Relaxed structures: K0.5Na0.5SbO3/AgTaO3 on KTaO3(001)

Each layer is strained to the substrate's lattice, and an alloy is one ordered cell. In a superlattice, the layers' middles were held while the interfaces relaxed.

A superlattice of the two layers (Ag11K7Na6O72Sb13Ta11), relaxed in r2SCAN:
120
Lattice="5.643 0 0 0 5.643 0 0 0 46.6794" pbc="T T T"
Sb 2.798 2.817 0.011
Ta 0.023 5.641 0.013
O 4.182 1.372 0.174
O 4.213 4.217 0.247
O 2.449 2.764 1.947
Ag 5.633 2.823 1.916
O 0.331 0.02 1.954
Ag 2.873 0.004 1.955
O 4.188 4.284 3.645
O 4.297 1.458 3.665
Ta 2.949 2.825 3.87
Ta 0.127 5.642 3.918
O 1.368 4.173 4.124
O 1.474 1.357 4.157
Ag 0.046 2.812 5.834
O 3.177 2.834 5.834
O 5.28 5.641 5.84
Ag 2.837 5.638 5.853
O 1.41 1.412 7.534
O 1.412 4.233 7.534
Ta 0 0 7.782
Ta 2.821 2.821 7.782
O 4.231 1.41 8.031
O 4.233 4.231 8.031
O 0.364 0 9.728
Ag 2.84 0 9.728
O 2.458 2.822 9.728
Ag 5.624 2.821 9.728
O 4.231 1.41 11.425
O 4.233 4.231 11.425
Ta 0 0 11.674
Ta 2.821 2.821 11.674
O 1.41 1.412 11.922
O 1.412 4.233 11.922
Ag 2.803 0 13.619
O 5.279 0 13.619
Ag 0.019 2.822 13.619
O 3.185 2.821 13.619
O 1.521 1.302 15.308
O 1.303 4.123 15.343
Ta 0.012 0.132 15.556
Ta 2.821 2.947 15.558
O 4.361 1.534 15.784
O 4.11 4.352 15.806
Ag 2.839 0.063 17.503
O 2.518 2.716 17.494
Ag 5.621 2.891 17.523
O 0.308 5.628 17.503
O 4.225 4.183 19.222
O 4.173 1.325 19.313
Ta 0.007 0.064 19.447
Ta 2.806 2.886 19.436
O 1.415 4.212 19.563
O 1.347 1.423 19.652
K 2.815 0.022 21.392
Ag 5.642 2.841 21.435
O 3.083 2.878 21.41
O 5.464 5.473 21.411
O 1.263 1.543 23.081
O 1.53 4.333 23.309
O 4.119 1.282 23.433
Sb 2.833 2.807 23.361
Sb 5.638 5.622 23.361
O 4.375 4.076 23.654
O 0.198 0.238 25.301
Na 0.032 2.734 25.312
O 2.506 2.668 25.3
K 2.833 5.6 25.313
O 4.365 4.086 26.954
O 4.145 1.315 27.209
Sb 2.818 2.811 27.242
Sb 5.642 5.629 27.243
O 1.496 4.306 27.281
O 1.275 1.532 27.531
K 2.804 0.019 29.184
Na 5.601 2.872 29.18
O 3.118 2.973 29.182
O 5.458 5.368 29.184
O 1.273 1.548 30.834
Sb 0 0 31.124
O 4.14 1.319 31.133
Sb 2.821 2.821 31.124
O 1.503 4.324 31.114
O 4.37 4.095 31.413
O 0.175 0.277 33.068
O 2.533 2.658 33.068
Na 0.045 2.768 33.068
K 2.842 5.619 33.068
O 4.37 4.095 34.723
Sb 0 0 35.013
O 4.14 1.319 35.003
Sb 2.821 2.821 35.013
O 1.503 4.324 35.022
O 1.273 1.548 35.302
K 2.801 0.024 36.957
Na 5.598 2.875 36.957
O 3.11 2.985 36.957
O 5.468 5.366 36.957
O 1.267 1.544 38.618
O 4.137 1.312 38.945
Sb 2.815 2.818 38.904
O 1.506 4.323 38.861
Sb 5.642 5.632 38.901
O 4.369 4.086 39.192
O 0.209 0.218 40.847
Na 0.017 2.74 40.853
O 2.498 2.7 40.85
K 2.833 5.604 40.855
O 4.358 4.104 42.532
O 4.163 1.337 42.689
Sb 2.828 2.81 42.796
Sb 0 5.641 42.789
O 1.481 4.29 42.909
O 1.302 1.521 43.067
K 2.833 0.011 44.75
O 3.171 2.881 44.745
Na 5.639 2.87 44.68
O 5.445 5.543 44.731
O 1.341 1.449 46.438
O 1.38 4.212 46.502
